Relaxed structures from a DFT study of SiH4 adsorbed on AlN(0001), with OH on three in four of the top Al atoms and H2O on the rest

They can include metastable forms and reference structures, such as a clean host or a free molecule. Learned potentials proposed many of the starting structures, and made any amorphous part.

A slab (Al48H28N48O12Si), relaxed in r2SCAN+rVV10 with the first 57 atoms held:
137
Lattice="10.7517 0 0 -5.3759 9.3113 0 0 0 28" pbc="T T F"
H 1.787 0.009 5.001
H -0.886 1.552 5
H 1.787 3.095 5.001
H 7.163 3.113 5
H 4.49 4.656 5.001
H 1.786 6.216 5.001
H 7.163 6.199 5.001
H -0.886 7.76 5.001
H 1.787 9.302 5.001
N 7.169 0.002 6.023
N 4.48 1.552 6.023
N 9.854 1.552 6.022
N 1.793 3.105 6.023
N 7.169 3.102 6.023
N -0.896 4.656 6.023
N 4.478 4.656 6.023
N -3.583 6.209 6.023
N 1.793 6.206 6.023
N -0.898 7.76 6.023
N 4.48 7.759 6.023
N -3.583 9.31 6.023
Al 3.62 0.064 6.588
Al 0.896 1.552 6.617
Al 6.199 1.552 6.587
Al 3.621 3.04 6.587
Al -1.756 3.167 6.588
Al 0.823 4.655 6.587
Al 6.272 4.655 6.618
Al -1.755 6.144 6.587
Al 3.62 6.271 6.587
Al 0.896 7.76 6.617
Al 6.199 7.759 6.587
Al 3.621 9.248 6.588
N 3.584 0 8.482
N 8.96 0 8.482
N 0.896 1.552 8.482
N 6.272 1.552 8.482
N -1.792 3.104 8.482
N 3.584 3.104 8.482
N 0.896 4.656 8.482
N 6.272 4.656 8.482
N -1.792 6.207 8.482
N 3.584 6.207 8.482
N -4.48 7.759 8.482
N 0.896 7.759 8.482
Al 1.792 0 9.071
Al 7.168 0 9.071
Al -0.896 1.552 9.071
Al 4.48 1.552 9.071
Al 1.792 3.104 9.071
Al 7.168 3.104 9.071
Al -0.896 4.656 9.071
Al 4.48 4.656 9.071
Al -3.584 6.207 9.071
Al 1.792 6.207 9.071
Al -0.896 7.759 9.071
Al 4.48 7.759 9.071
N 1.782 0.008 10.947
N 9.848 1.556 10.945
N 7.172 6.197 10.946
N 4.483 7.755 10.946
N 4.485 1.554 10.955
N 1.797 3.105 10.957
N 7.161 3.109 10.951
N -0.883 4.65 10.953
N 4.481 4.654 10.955
N 1.788 6.212 10.961
N -0.896 7.762 10.955
N 1.79 9.305 10.958
Al 3.576 0.01 11.547
Al 6.276 7.749 11.548
Al 0.881 1.565 11.557
Al 6.277 1.556 11.572
Al 3.59 3.103 11.587
Al 8.952 3.111 11.571
Al 0.905 4.653 11.592
Al 6.268 4.656 11.585
Al -1.787 6.194 11.557
Al 3.587 6.207 11.571
Al 0.892 7.758 11.574
Al 3.592 9.306 11.555
N 3.551 0.006 13.428
N 0.858 1.562 13.427
N 8.94 3.119 13.443
N -1.773 6.191 13.429
N 3.588 6.216 13.447
N -4.459 7.748 13.42
N 3.592 9.295 13.43
N 6.289 1.543 13.461
N 3.603 3.089 13.475
N 0.927 4.651 13.489
N 6.267 4.668 13.464
N 0.871 7.768 13.477
Al 1.755 0.011 13.961
Al 9.815 1.562 14.05
Al -0.932 7.757 13.982
Al 1.81 9.307 14.005
Al 4.49 1.525 14.078
Al 1.802 3.071 14.086
Al 7.158 3.12 14.092
Al -0.884 4.638 14.085
Al 4.477 4.667 14.086
Al -3.566 6.206 14.059
Al 1.808 6.217 14.075
Al 4.505 7.753 14.056
O 1.52 0.067 15.796
O 4.529 1.133 15.795
O 9.554 1.466 15.784
O 1.791 2.704 15.809
O 6.929 3.212 15.828
O -0.904 4.537 15.828
O 4.363 4.795 15.831
O -3.382 6.402 15.811
O 1.865 6.474 15.826
O -1.202 7.814 15.806
O 4.703 7.9 15.807
O 2.012 9.067 15.838
H -2.077 7.325 16.021
H 2.017 8.059 16.031
H -4.723 8.901 16.025
H 8.241 0.163 16.134
H 1.513 1.036 16.063
H -1.191 8.77 16.099
H 4.949 7.063 16.223
H 5.228 1.566 16.299
H -0.945 2.27 16.257
H 2.525 3.053 16.325
H 5.082 4.357 16.304
H -0.154 4.934 16.283
H -3.14 5.58 16.258
H 2.6 6.008 16.253
H 7.628 2.852 16.381
H 8.849 2.866 18.228
H -2.544 5.208 18.341
H -0.219 4.563 18.662
Si -1.631 4.173 18.875
H -1.877 4.027 20.331

A slab (Al48H28N48O12Si), relaxed in r2SCAN+rVV10 with the first 57 atoms held:
137
Lattice="10.7517 0 0 -5.3759 9.3113 0 0 0 28" pbc="T T F"
H 1.787 0.009 5.001
H -0.886 1.552 5
H 1.787 3.095 5.001
H 7.163 3.113 5
H 4.49 4.656 5.001
H 1.786 6.216 5.001
H 7.163 6.199 5.001
H -0.886 7.76 5.001
H 1.787 9.302 5.001
N 7.169 0.002 6.023
N 4.48 1.552 6.023
N 9.854 1.552 6.022
N 1.793 3.105 6.023
N 7.169 3.102 6.023
N -0.896 4.656 6.023
N 4.478 4.656 6.023
N -3.583 6.209 6.023
N 1.793 6.206 6.023
N -0.898 7.76 6.023
N 4.48 7.759 6.023
N -3.583 9.31 6.023
Al 3.62 0.064 6.588
Al 0.896 1.552 6.617
Al 6.199 1.552 6.587
Al 3.621 3.04 6.587
Al -1.756 3.167 6.588
Al 0.823 4.655 6.587
Al 6.272 4.655 6.618
Al -1.755 6.144 6.587
Al 3.62 6.271 6.587
Al 0.896 7.76 6.617
Al 6.199 7.759 6.587
Al 3.621 9.248 6.588
N 3.584 0 8.482
N 8.96 0 8.482
N 0.896 1.552 8.482
N 6.272 1.552 8.482
N -1.792 3.104 8.482
N 3.584 3.104 8.482
N 0.896 4.656 8.482
N 6.272 4.656 8.482
N -1.792 6.207 8.482
N 3.584 6.207 8.482
N -4.48 7.759 8.482
N 0.896 7.759 8.482
Al 1.792 0 9.071
Al 7.168 0 9.071
Al -0.896 1.552 9.071
Al 4.48 1.552 9.071
Al 1.792 3.104 9.071
Al 7.168 3.104 9.071
Al -0.896 4.656 9.071
Al 4.48 4.656 9.071
Al -3.584 6.207 9.071
Al 1.792 6.207 9.071
Al -0.896 7.759 9.071
Al 4.48 7.759 9.071
N 1.782 0.008 10.947
N 9.848 1.556 10.944
N 7.172 6.197 10.946
N 4.484 7.755 10.947
N 4.484 1.554 10.954
N 1.797 3.105 10.957
N 7.161 3.109 10.951
N -0.883 4.65 10.954
N 4.482 4.654 10.955
N 1.788 6.211 10.961
N -0.896 7.761 10.955
N 1.79 9.305 10.957
Al 3.577 0.01 11.545
Al 6.276 7.749 11.548
Al 0.881 1.565 11.558
Al 6.276 1.556 11.57
Al 3.59 3.103 11.586
Al 8.952 3.11 11.571
Al 0.904 4.653 11.595
Al 6.269 4.657 11.585
Al -1.787 6.193 11.558
Al 3.586 6.206 11.571
Al 0.893 7.757 11.573
Al 3.592 9.307 11.555
N 3.552 0.006 13.426
N 0.858 1.562 13.427
N 8.94 3.118 13.442
N -1.771 6.191 13.431
N 3.587 6.215 13.446
N -4.459 7.748 13.422
N 3.593 9.296 13.43
N 6.287 1.543 13.457
N 3.603 3.089 13.475
N 0.926 4.651 13.494
N 6.268 4.668 13.464
N 0.872 7.767 13.474
Al 1.756 0.011 13.958
Al -0.931 7.758 13.979
Al 1.809 9.308 14.001
Al 4.49 1.525 14.076
Al 9.814 1.561 14.053
Al 1.803 3.071 14.087
Al 7.158 3.118 14.09
Al -0.886 4.636 14.089
Al 4.478 4.667 14.085
Al -3.564 6.206 14.063
Al 1.808 6.219 14.077
Al 4.503 7.754 14.055
O 1.54 0.077 15.794
O 4.533 1.134 15.794
O 9.561 1.471 15.79
O 1.798 2.698 15.81
O 6.926 3.192 15.827
O -0.944 4.509 15.828
O 4.364 4.797 15.83
O -3.376 6.398 15.816
O 1.869 6.487 15.828
O -1.193 7.821 15.804
O 4.702 7.885 15.807
O 1.998 9.07 15.83
H -2.069 7.34 16.022
H 2.008 8.06 16.027
H -4.694 8.917 16.041
H 8.216 0.172 16.143
H 1.538 1.051 16.058
H -1.176 8.78 16.092
H -0.939 2.287 16.244
H -3.102 5.575 16.245
H 4.957 7.039 16.2
H 5.24 1.562 16.291
H 2.531 3.051 16.325
H 5.081 4.36 16.307
H -0.239 4.925 16.332
H 2.604 6.027 16.259
H 7.653 2.873 16.369
H 3.223 8.97 18.414
H 4.411 6.856 18.517
H -5.1 8.946 18.479
Si 4.418 8.275 18.945
H 4.373 8.325 20.428

A slab (Al48H28N48O12Si), relaxed in r2SCAN+rVV10 with the first 57 atoms held:
137
Lattice="10.7517 0 0 -5.3759 9.3113 0 0 0 28" pbc="T T F"
H 1.787 0.009 5.001
H -0.886 1.552 5
H 1.787 3.095 5.001
H 7.163 3.113 5
H 4.49 4.656 5.001
H 1.786 6.216 5.001
H 7.163 6.199 5.001
H -0.886 7.76 5.001
H 1.787 9.302 5.001
N 7.169 0.002 6.023
N 4.48 1.552 6.023
N 9.854 1.552 6.022
N 1.793 3.105 6.023
N 7.169 3.102 6.023
N -0.896 4.656 6.023
N 4.478 4.656 6.023
N -3.583 6.209 6.023
N 1.793 6.206 6.023
N -0.898 7.76 6.023
N 4.48 7.759 6.023
N -3.583 9.31 6.023
Al 3.62 0.064 6.588
Al 0.896 1.552 6.617
Al 6.199 1.552 6.587
Al 3.621 3.04 6.587
Al -1.756 3.167 6.588
Al 0.823 4.655 6.587
Al 6.272 4.655 6.618
Al -1.755 6.144 6.587
Al 3.62 6.271 6.587
Al 0.896 7.76 6.617
Al 6.199 7.759 6.587
Al 3.621 9.248 6.588
N 3.584 0 8.482
N 8.96 0 8.482
N 0.896 1.552 8.482
N 6.272 1.552 8.482
N -1.792 3.104 8.482
N 3.584 3.104 8.482
N 0.896 4.656 8.482
N 6.272 4.656 8.482
N -1.792 6.207 8.482
N 3.584 6.207 8.482
N -4.48 7.759 8.482
N 0.896 7.759 8.482
Al 1.792 0 9.071
Al 7.168 0 9.071
Al -0.896 1.552 9.071
Al 4.48 1.552 9.071
Al 1.792 3.104 9.071
Al 7.168 3.104 9.071
Al -0.896 4.656 9.071
Al 4.48 4.656 9.071
Al -3.584 6.207 9.071
Al 1.792 6.207 9.071
Al -0.896 7.759 9.071
Al 4.48 7.759 9.071
N 1.782 0.008 10.947
N 9.848 1.556 10.944
N 7.172 6.197 10.946
N 4.484 7.755 10.947
N 4.484 1.554 10.954
N 1.797 3.105 10.957
N 7.161 3.109 10.951
N -0.883 4.65 10.954
N 4.482 4.654 10.955
N 1.788 6.211 10.961
N -0.895 7.762 10.955
N 1.791 9.305 10.957
Al 3.576 0.01 11.546
Al 6.276 7.748 11.549
Al 0.881 1.565 11.557
Al 6.277 1.556 11.57
Al 3.59 3.103 11.586
Al 8.952 3.111 11.57
Al 0.904 4.653 11.594
Al 6.269 4.656 11.586
Al -1.786 6.194 11.556
Al 3.587 6.207 11.571
Al 0.893 7.758 11.573
Al 3.593 9.307 11.556
N 3.551 0.006 13.427
N 0.858 1.562 13.426
N 8.939 3.118 13.442
N -1.77 6.193 13.429
N 3.588 6.215 13.446
N -4.459 7.747 13.422
N 3.594 9.295 13.431
N 6.288 1.542 13.457
N 3.603 3.089 13.474
N 0.925 4.651 13.494
N 6.269 4.668 13.465
N 0.873 7.769 13.475
Al 1.755 0.011 13.96
Al -0.929 7.759 13.978
Al 1.811 9.309 14.005
Al 4.49 1.526 14.074
Al 9.815 1.562 14.052
Al 1.803 3.07 14.087
Al 7.157 3.117 14.092
Al -0.886 4.638 14.086
Al 4.478 4.667 14.086
Al -3.563 6.207 14.062
Al 1.808 6.218 14.076
Al 4.504 7.753 14.057
O 1.523 0.066 15.793
O 4.537 1.135 15.793
O 9.564 1.475 15.788
O 1.793 2.701 15.809
O 6.92 3.178 15.827
O -0.964 4.525 15.827
O 4.354 4.794 15.83
O -3.355 6.381 15.815
O 1.869 6.483 15.826
O -1.175 7.84 15.806
O 4.705 7.898 15.808
O 2.01 9.067 15.836
H -2.049 7.371 16.032
H 2.018 8.056 16.027
H -4.717 8.898 16.029
H 8.235 0.164 16.136
H 1.517 1.034 16.065
H -1.152 8.807 16.082
H -0.938 2.291 16.243
H -2.99 5.568 16.198
H 4.914 7.059 16.239
H 5.243 1.569 16.288
H 2.525 3.054 16.325
H 5.081 4.38 16.312
H -0.261 4.938 16.337
H 2.597 6.011 16.256
H 7.653 2.888 16.376
H 5.484 6.111 18.235
H -3.667 7.933 18.42
H -2.917 5.628 18.593
Si 6.732 6.574 18.888
H 6.515 6.608 20.356

A slab (Al48H28N48O12Si), relaxed in r2SCAN+rVV10 with the first 57 atoms held:
137
Lattice="10.7517 0 0 -5.3759 9.3113 0 0 0 28" pbc="T T F"
H 1.787 0.009 5.001
H -0.886 1.552 5
H 1.787 3.095 5.001
H 7.163 3.113 5
H 4.49 4.656 5.001
H 1.786 6.216 5.001
H 7.163 6.199 5.001
H -0.886 7.76 5.001
H 1.787 9.302 5.001
N 7.169 0.002 6.023
N 4.48 1.552 6.023
N 9.854 1.552 6.022
N 1.793 3.105 6.023
N 7.169 3.102 6.023
N -0.896 4.656 6.023
N 4.478 4.656 6.023
N -3.583 6.209 6.023
N 1.793 6.206 6.023
N -0.898 7.76 6.023
N 4.48 7.759 6.023
N -3.583 9.31 6.023
Al 3.62 0.064 6.588
Al 0.896 1.552 6.617
Al 6.199 1.552 6.587
Al 3.621 3.04 6.587
Al -1.756 3.167 6.588
Al 0.823 4.655 6.587
Al 6.272 4.655 6.618
Al -1.755 6.144 6.587
Al 3.62 6.271 6.587
Al 0.896 7.76 6.617
Al 6.199 7.759 6.587
Al 3.621 9.248 6.588
N 3.584 0 8.482
N 8.96 0 8.482
N 0.896 1.552 8.482
N 6.272 1.552 8.482
N -1.792 3.104 8.482
N 3.584 3.104 8.482
N 0.896 4.656 8.482
N 6.272 4.656 8.482
N -1.792 6.207 8.482
N 3.584 6.207 8.482
N -4.48 7.759 8.482
N 0.896 7.759 8.482
Al 1.792 0 9.071
Al 7.168 0 9.071
Al -0.896 1.552 9.071
Al 4.48 1.552 9.071
Al 1.792 3.104 9.071
Al 7.168 3.104 9.071
Al -0.896 4.656 9.071
Al 4.48 4.656 9.071
Al -3.584 6.207 9.071
Al 1.792 6.207 9.071
Al -0.896 7.759 9.071
Al 4.48 7.759 9.071
N 1.782 0.008 10.947
N 9.848 1.556 10.944
N 7.172 6.197 10.946
N 4.484 7.754 10.946
N 4.484 1.554 10.954
N 1.797 3.106 10.957
N 7.16 3.11 10.95
N -0.883 4.65 10.953
N 4.482 4.654 10.955
N 1.788 6.212 10.962
N -0.896 7.762 10.956
N 1.79 9.305 10.957
Al 3.576 0.01 11.547
Al 6.277 7.749 11.549
Al 0.881 1.565 11.558
Al 6.276 1.556 11.57
Al 3.59 3.103 11.588
Al 8.951 3.11 11.568
Al 0.904 4.653 11.595
Al 6.269 4.657 11.585
Al -1.787 6.193 11.558
Al 3.587 6.207 11.571
Al 0.893 7.758 11.574
Al 3.593 9.306 11.554
N 3.551 0.006 13.428
N 0.858 1.563 13.428
N 8.938 3.116 13.438
N -1.77 6.191 13.431
N 3.587 6.216 13.446
N -4.458 7.747 13.422
N 3.594 9.294 13.428
N 6.287 1.544 13.456
N 3.603 3.089 13.477
N 0.925 4.652 13.494
N 6.268 4.669 13.464
N 0.873 7.77 13.477
Al 1.755 0.011 13.962
Al 7.187 -0.001 14
Al 9.814 1.562 14.048
Al -0.93 7.758 13.98
Al 4.49 1.524 14.077
Al 1.802 3.071 14.089
Al 7.157 3.119 14.089
Al -0.887 4.633 14.086
Al 4.478 4.668 14.085
Al -3.564 6.206 14.064
Al 1.808 6.22 14.077
Al 4.505 7.753 14.056
O 1.52 0.068 15.796
O 4.539 1.129 15.794
O 9.554 1.474 15.785
O 1.792 2.702 15.811
O 6.917 3.189 15.826
O -0.963 4.484 15.822
O 4.361 4.802 15.83
O -3.368 6.397 15.817
O 1.883 6.482 15.827
O -1.189 7.818 15.805
O 4.705 7.902 15.807
O 2.022 9.097 15.834
H -2.067 7.338 16.022
H 2.045 8.098 16.04
H -4.722 8.902 16.026
H 8.245 0.214 16.122
H 1.514 1.038 16.065
H -1.17 8.777 16.094
H -0.962 2.3 16.231
H -3.088 5.574 16.241
H 2.627 6.013 16.238
H 4.943 7.064 16.227
H 5.245 1.559 16.291
H 2.517 3.062 16.332
H 5.076 4.362 16.307
H 7.649 2.897 16.374
H -0.276 4.899 16.351
H -0.149 5.863 18.225
H 1.093 7.94 18.403
H 2.242 5.812 18.654
Si 0.979 6.549 18.896
H 0.716 6.573 20.356
